Relaxed structures from a DFT study of rutile TiO2 with 2 Al for Ti and 1 O vacancy in 16 formula units; lowest arrangement found, (110) film clamped to the lattice of SnO2

They can include metastable forms, forms that only their symmetry keeps from distorting, and reference structures, such as a clean host or a free molecule. Many lattices were held, and may come from another functional. Learned potentials proposed many of the starting structures, and made any amorphous part.

A crystal, started in the rutile structure (2 Al, 31 O and 14 Ti atoms), loosely relaxed in PBEsol while clamped as a (110) film:
47
Lattice="4.3987 4.4282 6.42 4.3993 4.4289 -6.4263 -4.7221 4.7228 -6.4231" pbc="T T T"
O 0.509 8.196 -11.228
O 1.128 10.484 -9.704
O -1.559 7.819 -9.48
Ti -0.107 9.149 -9.303
O 0.66 8.262 -7.896
Ti 2.094 6.681 -7.84
O 2.943 7.593 -6.479
Ti 4.006 9.218 -6.464
Ti 4.231 4.561 -6.447
Ti -0.495 4.855 -6.444
O 1.161 5.879 -6.44
O -1.218 5.588 -4.996
O 0.672 8.253 -4.988
O 3.355 5.319 -4.878
O 3.243 9.945 -4.948
O 5.178 7.982 -4.752
Ti 2.087 6.644 -4.651
O 0.861 3.536 -4.58
Ti 2.094 11.58 -4.548
Ti -0.12 9.152 -3.613
O -1.544 7.833 -3.38
Ti 4.439 8.786 -3.35
O 5.508 10.366 -3.282
O -1.579 3.255 -3.248
O 1.107 5.942 -3.222
O 2.823 7.663 -3.211
O 1.121 10.465 -3.16
Ti 0.006 4.316 -3.147
Ti 6.802 6.898 -1.891
O 5.254 7.987 -1.874
O 0.766 3.567 -1.711
Al 2.083 2.147 -1.545
O 3.676 5.331 -1.543
O -1.167 5.546 -1.504
Ti 1.859 6.988 -1.476
O 0.526 8.176 -1.519
O 3.164 10.016 -1.455
O 1.195 1.346 -0.002
O 2.888 3.078 -0.016
Ti 4.157 4.282 -0.032
O 1.179 5.897 -0.018
O 7.232 7.384 -0.001
O 2.869 7.644 -0.006
Al 2.096 2.136 1.522
O 3.691 5.336 1.495
Ti 1.819 6.975 1.699
O 3.363 5.283 4.901

A crystal, started in the rutile structure (2 Al, 31 O and 14 Ti atoms), loosely relaxed in PBEsol while clamped as a (110) film:
47
Lattice="4.4363 4.4085 6.4106 4.437 4.4091 -6.4357 -4.7221 4.7228 -6.4231" pbc="T T T"
O 0.588 8.189 -11.182
O 1.135 10.523 -9.782
Ti -0.082 9.174 -9.394
Ti 2.198 11.567 -8.391
Al -2.575 6.831 -8.022
O 0.724 8.273 -8.001
Ti 2.136 6.698 -7.859
Ti 4.293 4.541 -6.505
O 1.172 5.915 -6.486
O -3.422 6.002 -6.489
O 2.973 7.641 -6.516
O 2.658 12.039 -6.487
Ti -0.205 4.597 -6.098
Ti 4.317 8.961 -6.098
O 3.438 5.316 -4.957
O 0.749 8.232 -5.001
O -1.14 5.551 -4.95
O 5.255 7.978 -4.95
O 3.331 9.95 -4.859
O 0.833 3.618 -4.836
Ti 2.168 6.654 -4.655
Ti -0.079 9.146 -3.673
O -1.55 7.87 -3.46
O -1.492 3.212 -3.274
O 1.22 5.892 -3.255
O 2.936 7.618 -3.252
O 5.635 10.313 -3.284
O 1.139 10.499 -3.226
O 3.149 3.131 -3.132
Ti -0.111 4.481 -2.902
Ti 4.289 8.999 -2.905
O -1.117 5.569 -1.774
O 5.315 7.966 -1.781
O 0.811 3.573 -1.664
O 3.336 9.897 -1.653
O 3.703 5.307 -1.57
O 0.573 8.157 -1.637
Ti 1.885 6.949 -1.482
O 3.003 2.989 -0.092
Ti 4.236 4.239 -0.109
O 1.188 5.927 -0.034
O 2.891 7.67 -0.041
O 3.753 5.304 1.4
Al 2.134 2.134 1.459
Ti 1.876 6.951 1.713
Ti 6.861 6.841 1.797
O 3.419 5.292 4.908

A crystal, started in the rutile structure (2 Al, 31 O and 14 Ti atoms), relaxed in PBEsol while clamped as a (110) film:
47
Lattice="4.4582 4.3634 6.4398 4.4589 4.3641 -6.4065 -4.7221 4.7228 -6.4231" pbc="T T T"
O 0.602 8.135 -11.07
Ti -0.111 9.17 -9.281
Ti 2.217 11.498 -8.28
O 0.751 8.248 -7.951
Al -2.562 6.794 -7.945
Ti 2.192 6.685 -7.833
O 1.147 5.912 -6.47
Ti 4.324 4.466 -6.424
O -3.368 5.91 -6.419
O -1.625 7.599 -6.417
O 2.954 7.627 -6.441
Ti -0.428 8.875 -6.425
O 2.757 11.927 -6.391
O 5.327 7.871 -4.976
O 0.825 3.573 -4.941
O 3.439 5.264 -4.943
Al -2.585 6.81 -4.899
O 0.769 8.208 -4.875
O -1.148 5.51 -4.72
Ti 2.186 6.628 -4.624
O 3.287 9.955 -4.557
Ti -0.1 9.151 -3.568
Ti -0.38 4.728 -3.324
O 5.812 5.81 -3.253
O -1.477 3.163 -3.218
O 1.255 5.82 -3.234
O 3.009 7.513 -3.204
O 5.709 10.175 -3.218
Ti 4.111 9.139 -3.146
O 3.107 3.177 -3.046
O -1.139 5.58 -1.854
O 3.332 9.853 -1.692
O 0.608 8.115 -1.649
O 0.899 3.504 -1.435
O 3.705 5.26 -1.435
Ti 1.904 6.905 -1.444
O 5.304 7.884 -1.443
Ti 0.161 4.265 -0.019
O 1.151 5.938 0.023
O 2.871 7.661 0.009
Ti 4.513 8.685 -0.017
O 3.752 5.259 1.454
Ti 1.874 6.893 1.743
Ti 6.89 6.804 1.913
O 3.126 3.182 3.069
O 5.809 5.797 3.295
O 3.451 5.26 5

A crystal, started in the rutile structure (2 Al, 31 O and 14 Ti atoms), relaxed in r2SCAN+rVV10 while clamped as a (110) film:
47
Lattice="4.4528 4.3811 6.4104 4.4528 4.3811 -6.3937 -4.7021 4.7021 -6.4021" pbc="T T T"
O 0.615 8.12 -11.095
Ti -0.129 9.192 -9.28
Ti 2.222 11.488 -8.263
Ti 2.208 6.676 -7.853
Al -2.538 6.803 -7.929
O 0.742 8.268 -7.935
Ti 4.378 4.457 -6.41
O -3.345 5.916 -6.399
O 1.168 5.916 -6.43
O -1.614 7.602 -6.4
O 2.956 7.619 -6.42
Ti -0.417 8.877 -6.406
O 2.749 11.936 -6.384
O 5.32 7.9 -4.955
O 0.816 3.577 -4.91
O 3.461 5.265 -4.902
Al -2.553 6.814 -4.877
O 0.753 8.249 -4.862
O -1.127 5.495 -4.721
Ti 2.198 6.625 -4.659
O 3.31 9.948 -4.57
Ti -0.124 9.181 -3.538
Ti -0.348 4.713 -3.317
O 5.806 5.823 -3.265
O -1.468 3.156 -3.198
O 1.26 5.831 -3.233
O 3.001 7.528 -3.203
O 5.712 10.206 -3.2
Ti 4.127 9.126 -3.127
O 3.105 3.168 -3.035
O -1.119 5.562 -1.829
O 3.343 9.865 -1.681
O 0.615 8.111 -1.622
O 3.674 5.303 -1.45
Ti 1.931 6.891 -1.466
O 5.282 7.932 -1.48
O 0.888 3.517 -1.446
Ti 0.148 4.273 -0.015
O 1.174 5.926 0.016
O 2.882 7.663 -0.002
Ti 4.503 8.725 -0.021
O 3.7 5.304 1.456
Ti 1.899 6.872 1.707
Ti 6.889 6.806 1.889
O 3.117 3.172 3.045
O 5.802 5.816 3.286
O 3.466 5.264 4.952

A crystal, started in the rutile structure (2 Al, 31 O and 14 Ti atoms), relaxed in LDA while clamped as a (110) film:
47
Lattice="4.4039 4.3102 6.3924 4.4039 4.3102 -6.3758 -4.681 4.681 -6.3841" pbc="T T T"
O 0.564 8.03 -11.053
Ti -0.144 9.077 -9.224
Ti 2.214 6.627 -7.872
Al -2.542 6.747 -7.901
O 0.721 8.166 -7.9
Ti 4.305 4.368 -6.385
O -3.341 5.858 -6.381
O 1.143 5.859 -6.375
O -1.623 7.536 -6.379
O 2.904 7.536 -6.407
Ti -0.431 8.805 -6.381
O 2.691 11.781 -6.37
O 0.812 3.521 -4.904
O 3.395 5.182 -4.92
Al -2.552 6.747 -4.866
O 5.256 7.781 -4.947
O 0.733 8.154 -4.86
O -1.133 5.432 -4.705
Ti 2.116 6.506 -4.691
O 3.253 9.835 -4.531
Ti -0.134 9.069 -3.544
Ti -0.368 4.672 -3.285
O -1.468 3.118 -3.162
O 5.741 5.736 -3.249
O 1.234 5.752 -3.228
O 2.942 7.426 -3.182
O 5.638 10.063 -3.2
Ti 4.062 8.999 -3.101
O 3.071 3.131 -3.012
Ti 6.83 6.701 -1.861
O -1.141 5.527 -1.844
O 0.586 8.034 -1.653
O 3.283 9.743 -1.67
Ti 1.928 6.863 -1.504
O 5.222 7.83 -1.468
O 0.866 3.478 -1.434
O 3.649 5.228 -1.435
Ti 0.138 4.231 -0.006
O 1.137 5.879 0.022
O 2.826 7.576 0.001
Ti 4.448 8.617 0.005
O 3.665 5.223 1.449
Ti 1.817 6.76 1.663
Ti 6.824 6.701 1.888
O 3.082 3.134 3.027
O 5.741 5.73 3.273
O 3.401 5.182 4.96
